Relaxed structures from a DFT study of an O vacancy near the interface of amorphous Al2O3 on amorphous InGaZnO4

They can include metastable forms and reference structures, such as a clean host or a free molecule. Learned potentials proposed many of the starting structures, and made any amorphous part.

A reaction's end (Al52Ga20HIn20O157Zn20, charge +1), relaxed in r2SCAN:
270
Lattice="11 0 0 0 11 0 0 0 25.6374" pbc="T T T"
O 7.587 9.509 0.242
O 0.278 9.93 0.219
Ga 8.324 3.762 0.279
In 2.553 3.973 0.465
O 5.658 7.251 0.583
Zn 6.902 0.26 0.704
Zn 3.506 0.573 0.677
Ga 5.671 5.341 1.079
O 8.936 5.355 1.062
In 3.57 7.57 1.05
O 1.426 7.73 1.054
In 9.428 9.106 1.077
O 5.802 3.28 1.219
O 3.817 5.44 1.228
In 10.947 6.158 1.163
O 3.057 2.244 1.626
O 9.087 2.682 1.595
Zn 10.993 2.9 1.638
O 3.345 9.837 1.581
O 0.394 0.971 1.727
Zn 1.468 9.676 1.83
O 0.924 4.489 2.164
O 5.812 0.308 2.361
O 9.656 7.54 2.531
O 8.795 10.609 2.471
Ga 5.808 2.138 2.599
O 6.375 5.606 2.844
Zn 8.437 5.819 2.941
Ga 10.37 0.312 3.095
O 4.306 7.721 3.064
Ga 2.836 2.05 3.43
Zn 8.867 2.89 3.502
O 0.403 9.729 3.48
In 4.269 9.898 3.488
O 1.069 6.738 3.658
O 7.179 2.096 3.823
O 4.588 2.692 3.899
Zn 4.999 4.71 3.989
Ga 1.34 4.893 3.96
Ga 10.742 7.981 3.975
O 2.879 0.37 4.115
In 7.382 10.934 4.147
O 9.344 4.576 4.241
Zn 2.887 7.134 4.257
In 6.027 7.348 4.306
O 1.619 3.026 4.35
O 10.111 1.481 4.483
O 3.208 5.201 4.548
O 6.021 9.41 4.463
O 7.921 6.909 5.005
Zn 1.6 10.2 5.036
O 2.961 8.847 5.119
Ga 5.697 2.433 5.524
O 6.174 4.237 5.522
O 8.775 10.071 5.481
Zn 0.122 2.978 5.667
O 10.655 8.128 5.769
O 6.573 0.902 5.943
O 0.851 4.937 5.881
In 8.279 5 5.962
O 5.042 6.835 6.123
In 2.786 4.072 6.386
In 9.771 0.563 6.485
O 4.123 2.341 6.592
In 8.665 8.248 6.6
O 0.827 10.759 6.731
Zn 0.285 6.548 6.752
In 3.864 8.306 6.94
O 9.71 2.646 7.015
Zn 2.713 0.949 7.122
O 1.48 2.55 7.177
O 4.124 10.413 7.312
Zn 5.645 5.411 7.377
O 9.401 6.308 7.39
O 1.737 7.698 7.616
In 6.339 10.829 7.673
O 7.417 4.441 7.787
O 7.032 8.82 7.806
Ga 0.809 9.309 7.908
O 3.996 4.525 8.029
O 8.427 0.419 8.132
In 8.073 2.556 8.499
O 6.064 1.883 8.642
Ga 4.4 2.727 8.555
O 10.11 9.048 8.628
In 0.242 3.052 8.817
Zn 8.523 5.519 9.025
O 4.183 8.335 9.048
O 3.308 1.187 9.132
Ga 3.86 10.234 9.219
O 5.931 6.119 9.268
O 1.943 9.777 9.36
O 10.934 1.117 9.551
O 9.419 3.802 9.635
Zn 2.261 7.612 9.586
In 6.297 8.153 9.665
O 5.677 10.4 9.815
O 1.719 3.894 9.994
In 9.347 10.903 9.971
Ga 9.993 7.893 10.143
Zn 1.627 0.52 10.15
O 8.325 7.061 10.232
Ga 4.705 5.284 10.339
O 4.555 3.418 10.378
O 0.502 6.923 10.383
Zn 6.097 1.276 10.557
O 8.055 1.479 10.582
O 3.212 6.409 10.766
Ga 2.897 2.991 11.18
O 9.777 9.364 11.309
In 1.257 5.335 11.588
O 2.188 1.397 11.728
In 9.185 2.82 11.693
O 3.39 9.351 11.84
O 5.905 8.477 11.943
O 5.453 5.918 12.016
Zn 7.543 6.249 11.965
Ga 4.236 7.503 11.98
O 5.227 1.222 12.25
O 10.971 3.669 12.163
O 8.156 4.511 12.407
Zn 5.015 10.323 12.375
O 2.86 4.223 12.522
O 10.144 1.107 12.803
Ga 0.969 1.282 13.087
Ga 9.814 8.905 13.103
O 8.317 7.721 13.208
Ga 2.297 9.102 13.332
Zn 4.366 4.886 13.427
O 0.566 8.238 13.427
O 3.275 7.335 13.517
Ga 5.933 2.034 13.704
O 0.634 5.553 13.676
O 7.791 2.171 13.803
Ga 6.704 8.413 13.752
Al 0.02 3.95 13.91
O 1.53 10.743 13.925
O 5.889 3.841 14.021
O 6.263 10.169 14.046
Al 7.777 4.037 14.064
O 1.017 2.578 14.374
O 9.517 9.901 14.598
Al 0.68 6.942 14.662
In 9.314 1.03 14.795
O 9.5 3.812 14.847
O 7.493 5.55 15.041
O 3.115 9.214 15.123
O 5.752 7.585 15.208
Al 3.669 7.489 15.332
O 5.325 1.426 15.391
O 4.147 5.672 15.355
O 10.236 7.196 15.623
Al 6.194 10.9 15.647
Al 1.944 10.421 15.654
Al 5.85 5.641 15.818
O 2.001 6.742 15.768
O 3.087 3.37 15.889
Al 1.421 2.495 16.136
Al 2.512 5.032 16.138
Al 8.671 6.449 16.054
Al 9.852 8.936 16.063
O 7.835 0.256 16.216
O 2.261 0.963 16.349
O 0.725 4.226 16.424
O 8.207 8.205 16.351
O 0.488 9.634 16.395
O 10.551 1.832 16.473
Al 4.605 2.712 16.459
Al 9.858 3.543 16.683
O 5.755 4.059 16.786
O 5.548 9.731 16.781
Al 6.527 8.191 16.909
O 8.079 2.754 17.213
O 8.929 5.094 17.198
O 3.988 7.662 17.309
O 6.648 6.365 17.358
Al 7.294 4.262 17.619
Al 7.895 1.109 17.757
O 2.738 10.134 17.772
O 2.623 5.204 17.909
Al 4.225 9.309 17.852
O 4.312 1.876 17.981
Al 1.003 9.538 18.107
Al 2.663 1 18.203
O 1.554 2.491 18.156
Al 2.783 6.87 18.367
O 10.279 3.443 18.538
Al 1.145 4.29 18.494
O 10.182 9.027 18.531
O 1.384 7.9 18.598
O 6.509 0.472 18.664
Al 10.88 1.752 18.688
O 6.783 8.481 18.696
O 9.295 0.77 18.774
O 0.814 0.136 18.901
O 0.105 5.699 18.863
Al 7.22 6.756 19.11
Al 9.456 4.987 19.219
Al 10.68 7.371 19.237
O 7.463 4.69 19.329
O 8.942 6.78 19.302
Al 5.136 1.417 19.519
O 4.611 9.33 19.638
Al 9.447 10.225 19.588
Al 6.449 9.929 19.812
O 3.428 0.736 19.953
O 3.508 6.755 19.988
O 1.848 4.269 20.323
O 5.987 6.371 20.339
H 8.033 10.055 20.278
O 5.964 2.799 20.439
O 0.398 1.875 20.508
Al 4.926 7.756 20.702
Al 0.829 0.147 20.769
Al 6.154 4.613 20.761
O 5.81 0.327 20.95
O 1.905 9.675 20.851
O 9.746 4.684 20.963
Al 2.949 5.468 21.049
O 0.001 7.424 20.989
Al 3.627 10.237 21.005
O 10.245 10.363 21.12
O 6.421 8.783 21.338
Al 1.272 3.027 21.437
Al 6.674 1.716 21.732
O 4.367 4.537 21.651
Al 0.041 5.741 21.804
Al 1.483 8.141 21.753
O 3.766 8.485 21.91
O 1.84 6.354 22.126
O 8.264 2.39 22.229
O 7.138 4.836 22.315
Al 8.841 4.208 22.419
O 2.631 2.411 22.47
O 0.921 0.358 22.568
O 0.483 4.024 22.637
Al 7.26 9.447 22.708
O 3.834 10.945 22.755
Al 4.108 3.278 22.87
Al 10.471 10.217 22.917
O 7.17 0.222 23.11
O 5.523 2.169 23.088
O 9.782 5.924 23.104
O 8.957 9.066 23.09
Al 2.396 0.822 23.287
O 0.643 8.793 23.269
O 5.041 6.615 23.457
Al 5.37 0.241 23.621
Al 4.221 8.118 23.552
Al 6.517 5.789 23.686
Al 8.562 1.609 23.83
Al 9.299 7.436 23.798
O 5.706 9.269 23.95
O 9.931 0.523 24.211
O 9.29 3.555 24.19
O 7.569 7.171 24.183
Al 0.071 3.953 24.319
O 4.067 3.481 24.628
O 2.918 8.272 24.702
O 2.117 0.561 24.96
Al 1.066 8.438 24.997
Al 5.689 2.721 25.106
O 6.61 4.635 25.076
O 7.453 2.024 25.188
O 0.98 5.171 25.196
Al 6.597 8.258 25.21
O 5.179 0.863 25.278
O 0.564 2.596 25.329
O 10.256 7.67 25.267
Al 0.406 0.768 25.495

A reaction's end (Al52Ga20HIn20O157Zn20, charge +1), relaxed in r2SCAN:
270
Lattice="11 0 0 0 11 0 0 0 25.6374" pbc="T T T"
O 7.614 9.518 0.19
O 0.313 9.952 0.226
Ga 8.294 3.792 0.328
In 2.587 3.971 0.478
O 5.72 7.207 0.585
Zn 6.97 0.277 0.681
Zn 3.59 0.56 0.663
In 3.604 7.542 1.045
Ga 5.709 5.33 1.064
O 8.976 5.364 1.097
O 1.421 7.745 1.113
In 9.437 9.116 1.053
O 5.893 3.255 1.158
In 10.966 6.174 1.187
O 3.856 5.415 1.28
O 3.12 2.227 1.619
O 9.092 2.688 1.599
O 3.368 9.824 1.554
O 0.433 1.008 1.749
Zn 10.989 2.931 1.653
Zn 1.494 9.66 1.843
O 0.952 4.497 2.174
O 5.825 0.31 2.321
O 8.811 10.631 2.444
O 9.663 7.57 2.53
Ga 5.807 2.141 2.562
O 6.398 5.585 2.849
Zn 8.453 5.844 2.963
Ga 10.385 0.323 3.085
O 4.314 7.717 3.061
Ga 2.85 2.046 3.415
Zn 8.857 2.897 3.507
O 0.416 9.748 3.486
In 4.291 9.896 3.459
O 1.059 6.739 3.685
O 7.171 2.096 3.808
O 4.602 2.701 3.877
Zn 4.998 4.714 3.968
Ga 1.353 4.895 3.968
Ga 10.746 8.005 3.977
O 2.909 0.367 4.099
In 7.39 10.94 4.124
Zn 2.885 7.143 4.245
O 9.355 4.571 4.253
In 6.035 7.342 4.293
O 1.642 3.023 4.351
O 6.04 9.407 4.436
O 10.113 1.49 4.476
O 3.215 5.213 4.557
O 7.934 6.912 4.993
Zn 1.628 10.218 5.028
O 2.975 8.852 5.11
Ga 5.705 2.434 5.5
O 6.173 4.241 5.518
O 8.779 10.073 5.461
Zn 0.123 2.979 5.653
O 10.658 8.139 5.775
O 6.578 0.903 5.932
O 0.855 4.928 5.884
In 8.272 5.003 5.958
O 5.065 6.847 6.126
In 2.793 4.064 6.378
In 9.772 0.564 6.468
O 4.133 2.34 6.584
In 8.665 8.257 6.595
Zn 0.282 6.544 6.735
O 0.831 10.765 6.715
In 3.867 8.307 6.931
O 9.715 2.643 7.013
Zn 2.715 0.953 7.116
O 1.483 2.544 7.166
O 4.122 10.417 7.307
Zn 5.64 5.41 7.372
O 9.397 6.311 7.385
O 1.742 7.694 7.599
In 6.331 10.838 7.665
O 7.411 4.442 7.785
O 7.031 8.831 7.805
Ga 0.808 9.304 7.874
O 3.992 4.524 8.029
O 8.423 0.423 8.114
In 8.068 2.557 8.486
O 6.061 1.882 8.644
Ga 4.4 2.727 8.55
O 10.103 9.046 8.588
In 0.241 3.044 8.799
Zn 8.521 5.516 9.016
O 4.175 8.341 9.046
O 3.301 1.19 9.135
Ga 3.852 10.241 9.211
O 5.915 6.122 9.269
O 1.932 9.775 9.342
O 10.93 1.118 9.553
O 9.418 3.801 9.623
Zn 2.249 7.618 9.571
In 6.284 8.158 9.657
O 5.666 10.409 9.819
In 9.336 10.906 9.946
O 1.719 3.875 9.986
Ga 9.981 7.882 10.09
Zn 1.617 0.508 10.153
O 8.311 7.059 10.217
Ga 4.686 5.286 10.336
O 0.487 6.913 10.35
O 4.551 3.417 10.376
Zn 6.09 1.284 10.568
O 8.048 1.479 10.574
O 3.192 6.416 10.763
Ga 2.894 2.972 11.176
O 9.765 9.353 11.258
In 1.251 5.327 11.559
O 2.183 1.378 11.738
In 9.183 2.833 11.668
Zn 7.516 6.244 11.945
O 5.872 8.491 11.94
O 3.359 9.372 11.86
O 5.43 5.927 12.015
Ga 4.205 7.517 11.98
O 10.962 3.678 12.151
O 5.214 1.24 12.267
O 8.124 4.504 12.391
Zn 4.99 10.341 12.374
O 2.853 4.212 12.511
O 10.143 1.13 12.786
Ga 9.79 8.879 13.035
Ga 0.967 1.274 13.101
O 8.281 7.716 13.183
Zn 4.347 4.892 13.42
O 0.549 8.244 13.399
Ga 2.273 9.129 13.357
O 3.259 7.35 13.523
O 0.642 5.553 13.643
Ga 5.903 2.046 13.736
Ga 6.671 8.419 13.737
O 7.762 2.177 13.809
Al 0.02 3.957 13.897
O 1.478 10.743 13.985
O 5.866 3.855 14.051
Al 7.764 4.038 14.055
O 6.236 10.175 14.055
O 1.009 2.583 14.374
O 9.474 9.916 14.494
Al 0.671 6.94 14.625
In 9.31 1.051 14.758
O 9.49 3.826 14.823
O 7.47 5.54 15.047
O 5.735 7.587 15.204
O 3.052 9.205 15.157
Al 3.638 7.485 15.336
O 5.319 1.432 15.441
O 4.119 5.667 15.356
O 10.194 7.207 15.533
Al 1.884 10.403 15.734
Al 6.199 10.904 15.659
Al 5.82 5.613 15.814
O 1.968 6.737 15.758
O 3.072 3.364 15.929
Al 9.8 8.946 15.924
Al 8.653 6.461 16.033
Al 1.396 2.507 16.143
Al 2.481 5.031 16.141
O 7.864 0.253 16.187
O 2.228 0.973 16.366
O 0.698 4.244 16.385
O 8.197 8.222 16.351
O 10.517 1.849 16.476
Al 4.57 2.69 16.52
O 0.358 9.654 16.459
Al 9.854 3.58 16.665
O 5.721 4.045 16.837
O 5.526 9.741 16.786
Al 6.499 8.189 16.896
O 8.078 2.792 17.175
O 8.936 5.132 17.187
O 6.639 6.362 17.348
O 3.96 7.662 17.292
Al 7.297 4.3 17.608
Al 7.97 1.137 17.705
Al 4.17 9.315 17.826
O 2.667 10.118 17.752
O 2.589 5.218 17.908
O 4.259 1.825 18.073
O 1.522 2.536 18.149
Al 2.562 0.993 18.226
Al 0.888 9.556 18.187
Al 2.731 6.892 18.346
O 10.255 3.474 18.529
Al 1.127 4.313 18.528
O 1.316 7.894 18.545
O 6.575 0.515 18.596
Al 10.842 1.782 18.679
O 6.762 8.487 18.681
O 0.816 0.223 18.832
O 9.275 0.8 18.831
O 0.098 5.721 18.918
O 10.206 9.127 18.881
Al 7.212 6.768 19.11
Al 9.451 5.014 19.236
O 7.476 4.725 19.318
O 8.933 6.806 19.331
Al 10.667 7.406 19.328
Al 5.332 1.522 19.449
O 4.566 9.36 19.605
Al 6.44 9.951 19.771
Al 9.187 10.268 19.755
O 3.479 6.784 19.961
O 2.995 0.734 20.102
O 1.859 4.263 20.32
O 5.975 6.391 20.332
O 6.082 2.812 20.446
O 0.37 1.916 20.528
Al 1.232 0.273 20.634
Al 4.898 7.771 20.697
O 5.606 0.378 20.815
Al 6.184 4.635 20.775
O 1.89 9.591 20.786
O 9.77 4.687 20.971
Al 2.971 5.466 21.011
Al 3.658 10.26 21.01
O 0.034 7.424 21.068
H 10.18 0.824 21.187
O 10.152 10.828 21.219
O 6.325 8.815 21.341
Al 1.308 3.041 21.461
O 4.397 4.549 21.582
Al 6.642 1.672 21.829
Al 0.071 5.738 21.829
Al 1.579 8.116 21.777
O 3.712 8.435 21.944
Al 7.692 9.669 22.026
O 1.88 6.309 22.135
O 8.315 2.349 22.263
O 7.193 4.867 22.299
Al 8.87 4.223 22.42
O 1.094 0.375 22.475
O 2.689 2.482 22.497
O 0.489 4.016 22.656
O 3.9 10.947 22.746
O 7.025 0.111 22.937
Al 4.157 3.379 22.895
O 9.128 9.107 22.942
Al 10.66 10.291 22.96
O 5.627 2.402 23.107
O 9.806 5.926 23.122
Al 2.513 0.879 23.291
O 0.76 8.853 23.278
O 5.039 6.505 23.456
Al 4.173 7.981 23.588
Al 6.578 5.806 23.683
Al 9.312 7.481 23.747
Al 5.392 10.863 23.714
Al 8.76 1.779 23.902
O 7.6 7.206 24.147
O 10.07 0.594 24.192
O 9.338 3.569 24.218
O 5.404 9.16 24.214
Al 0.118 3.997 24.348
O 4.085 3.507 24.661
O 2.853 8.08 24.719
O 2.176 0.586 24.951
Al 5.734 2.672 25.007
Al 1.068 8.41 25.019
O 6.7 4.649 25.069
O 5.229 0.836 25.204
O 7.524 1.975 25.167
O 1.015 5.213 25.218
O 10.278 7.699 25.228
Al 6.599 8.265 25.17
O 0.621 2.635 25.357
Al 0.496 0.798 25.536

A reaction's end (Al52Ga20HIn20O157Zn20, charge +1), relaxed in HSE06:
270
Lattice="11 0 0 0 11 0 0 0 25.6374" pbc="T T T"
O 7.582 9.487 0.239
O 0.253 9.918 0.205
Ga 8.329 3.756 0.269
In 2.565 3.979 0.459
O 5.649 7.259 0.568
Zn 6.856 0.226 0.673
Zn 3.497 0.581 0.661
O 8.947 5.346 1.044
In 3.566 7.577 1.027
O 1.424 7.72 1.029
Ga 5.663 5.351 1.067
In 10.948 6.145 1.135
In 9.416 9.088 1.069
O 5.793 3.276 1.217
O 3.814 5.452 1.199
O 3.032 2.252 1.619
O 9.088 2.697 1.598
Zn 10.998 2.891 1.61
O 3.335 9.837 1.565
O 0.377 0.954 1.709
Zn 1.457 9.679 1.803
O 0.914 4.492 2.162
O 5.792 0.309 2.331
O 9.671 7.527 2.509
O 8.803 10.567 2.488
Ga 5.815 2.126 2.588
O 6.361 5.619 2.832
Zn 8.432 5.803 2.914
O 4.299 7.727 3.041
Ga 10.369 0.297 3.085
Ga 2.841 2.045 3.425
Zn 8.864 2.868 3.509
O 0.411 9.722 3.468
In 4.263 9.898 3.459
O 1.086 6.733 3.656
O 7.179 2.057 3.812
O 4.596 2.675 3.888
Ga 10.757 7.972 3.945
Zn 5.01 4.691 3.986
Ga 1.359 4.89 3.95
O 2.881 0.36 4.091
In 7.384 10.922 4.145
O 9.292 4.57 4.242
Zn 2.9 7.129 4.245
O 1.631 3.026 4.347
In 6.008 7.359 4.29
O 6.019 9.412 4.405
O 10.121 1.464 4.476
O 3.219 5.192 4.547
O 7.885 6.921 5.003
Zn 1.608 10.187 5.027
O 2.974 8.842 5.113
Ga 5.691 2.418 5.521
O 6.176 4.215 5.514
O 8.753 10.082 5.503
Zn 0.135 2.981 5.676
O 10.628 8.119 5.732
O 6.567 0.892 5.943
O 0.866 4.94 5.868
In 8.246 5.025 5.945
O 5.046 6.854 6.116
In 2.79 4.065 6.377
In 9.778 0.554 6.48
O 4.129 2.34 6.591
In 8.652 8.241 6.567
Zn 0.282 6.561 6.726
O 0.828 10.75 6.725
In 3.862 8.316 6.929
O 9.737 2.611 7.026
Zn 2.729 0.961 7.13
O 1.491 2.562 7.186
O 4.146 10.413 7.295
Zn 5.636 5.421 7.386
O 9.393 6.322 7.361
O 1.732 7.719 7.615
In 6.372 10.832 7.675
O 7.432 4.446 7.772
O 7.065 8.829 7.816
Ga 0.827 9.332 7.934
O 3.997 4.514 8.002
O 8.446 0.432 8.139
In 8.09 2.564 8.491
Ga 4.418 2.735 8.559
O 6.087 1.9 8.655
O 10.143 9.073 8.669
In 0.253 3.028 8.826
Zn 8.556 5.521 9.003
O 4.199 8.343 9.022
O 3.332 1.19 9.127
Ga 3.888 10.242 9.186
O 5.927 6.126 9.278
O 1.982 9.79 9.364
O 10.971 1.109 9.58
O 9.432 3.789 9.622
Zn 2.273 7.617 9.585
In 6.296 8.152 9.65
O 5.696 10.397 9.789
O 1.695 3.907 10.005
In 9.377 10.907 9.965
Zn 1.67 0.522 10.18
O 8.345 7.051 10.232
Ga 9.999 7.907 10.165
O 4.534 3.445 10.372
Ga 4.716 5.302 10.372
O 0.509 6.939 10.409
Zn 6.142 1.249 10.562
O 8.098 1.473 10.591
O 3.233 6.438 10.773
Ga 2.883 3.024 11.182
O 9.765 9.375 11.328
In 1.243 5.348 11.598
In 9.198 2.825 11.702
O 2.195 1.43 11.751
O 5.901 8.485 11.945
O 3.387 9.356 11.889
O 5.462 5.93 12.034
Zn 7.562 6.244 11.97
Ga 4.236 7.519 12.001
O 10.963 3.692 12.173
O 5.274 1.221 12.258
O 8.154 4.494 12.418
Zn 5.003 10.333 12.416
O 2.86 4.263 12.51
O 10.163 1.145 12.851
Ga 0.989 1.295 13.122
Ga 9.806 8.905 13.118
O 8.308 7.729 13.213
Zn 4.368 4.897 13.439
Ga 2.292 9.097 13.367
O 3.283 7.335 13.539
O 0.559 8.244 13.457
Ga 5.943 2.04 13.724
O 0.623 5.564 13.681
O 7.795 2.175 13.839
Ga 6.695 8.412 13.757
Al 0.02 3.959 13.918
O 1.54 10.75 13.95
O 5.891 3.845 14.036
Al 7.785 4.034 14.079
O 6.256 10.161 14.069
O 1.041 2.609 14.387
O 9.512 9.904 14.61
Al 0.673 6.94 14.681
In 9.312 1.031 14.812
O 9.508 3.826 14.86
O 7.497 5.543 15.056
O 3.099 9.203 15.149
O 5.755 7.577 15.215
Al 3.663 7.48 15.349
O 5.324 1.425 15.401
O 4.148 5.668 15.375
O 10.226 7.193 15.637
Al 1.938 10.418 15.68
Al 6.194 10.9 15.664
Al 5.852 5.627 15.822
O 1.997 6.728 15.78
O 3.089 3.368 15.915
Al 8.661 6.448 16.077
Al 9.846 8.931 16.066
O 7.832 0.263 16.227
Al 1.419 2.499 16.152
Al 2.517 5.028 16.161
O 2.252 0.964 16.364
O 8.204 8.204 16.365
O 0.478 9.63 16.408
O 10.549 1.837 16.462
Al 4.606 2.706 16.476
O 0.73 4.226 16.453
Al 9.86 3.54 16.692
O 5.757 4.051 16.797
O 5.546 9.726 16.788
Al 6.519 8.182 16.911
O 8.084 2.756 17.225
O 8.933 5.088 17.211
O 3.983 7.66 17.315
O 6.657 6.354 17.357
Al 7.297 4.263 17.623
Al 7.898 1.113 17.766
O 2.728 10.13 17.773
O 2.619 5.206 17.927
Al 4.219 9.308 17.851
O 4.308 1.865 17.992
Al 0.994 9.532 18.117
Al 2.66 0.996 18.211
O 1.55 2.483 18.17
Al 2.778 6.872 18.374
O 10.282 3.44 18.545
Al 1.137 4.289 18.494
O 10.181 9.023 18.54
O 1.378 7.896 18.611
O 6.511 0.474 18.669
Al 10.884 1.753 18.705
O 6.761 8.464 18.698
O 9.3 0.774 18.775
O 0.805 0.127 18.914
O 0.102 5.695 18.88
Al 7.215 6.745 19.111
Al 9.451 4.986 19.218
Al 10.668 7.367 19.238
O 7.455 4.69 19.332
O 8.936 6.774 19.291
Al 5.131 1.407 19.526
O 4.61 9.336 19.632
Al 9.459 10.231 19.586
Al 6.448 9.928 19.804
O 3.424 0.723 19.956
O 3.517 6.757 19.987
O 1.848 4.269 20.325
O 5.989 6.368 20.346
H 8.038 10.047 20.254
O 5.952 2.801 20.438
O 0.405 1.869 20.517
Al 4.937 7.762 20.689
Al 0.826 0.141 20.778
Al 6.147 4.613 20.765
O 1.898 9.663 20.862
O 5.814 0.33 20.952
O 9.732 4.68 20.962
Al 2.945 5.474 21.043
O 10.966 7.421 20.991
Al 3.622 10.222 21.006
O 10.239 10.365 21.124
O 6.433 8.789 21.322
Al 1.276 3.029 21.435
Al 6.671 1.726 21.724
O 4.356 4.54 21.656
Al 1.436 8.138 21.746
Al 0.027 5.733 21.791
O 3.797 8.496 21.898
O 1.825 6.365 22.102
O 8.255 2.395 22.225
O 7.128 4.831 22.319
Al 8.832 4.212 22.42
O 2.624 2.41 22.476
O 0.914 0.349 22.572
O 0.48 4.028 22.626
Al 7.252 9.455 22.699
O 3.826 10.948 22.749
Al 4.103 3.276 22.866
Al 10.456 10.217 22.918
O 7.168 0.23 23.105
O 5.516 2.169 23.076
O 9.776 5.921 23.095
O 8.944 9.067 23.086
Al 2.388 0.817 23.284
O 0.617 8.786 23.264
O 5.044 6.626 23.467
Al 4.222 8.127 23.54
Al 5.366 0.259 23.593
Al 6.511 5.788 23.686
Al 8.548 1.608 23.819
Al 9.297 7.436 23.784
O 5.711 9.274 23.934
O 9.914 0.52 24.198
O 9.286 3.556 24.18
O 7.57 7.164 24.172
Al 0.068 3.936 24.306
O 4.068 3.478 24.622
O 2.911 8.273 24.684
O 2.102 0.549 24.952
Al 1.054 8.435 24.986
Al 5.688 2.725 25.104
O 6.604 4.64 25.081
O 7.447 2.033 25.178
O 0.984 5.136 25.195
Al 6.593 8.248 25.185
O 5.171 0.865 25.255
O 0.543 2.575 25.309
O 10.25 7.661 25.256
Al 0.389 0.757 25.478
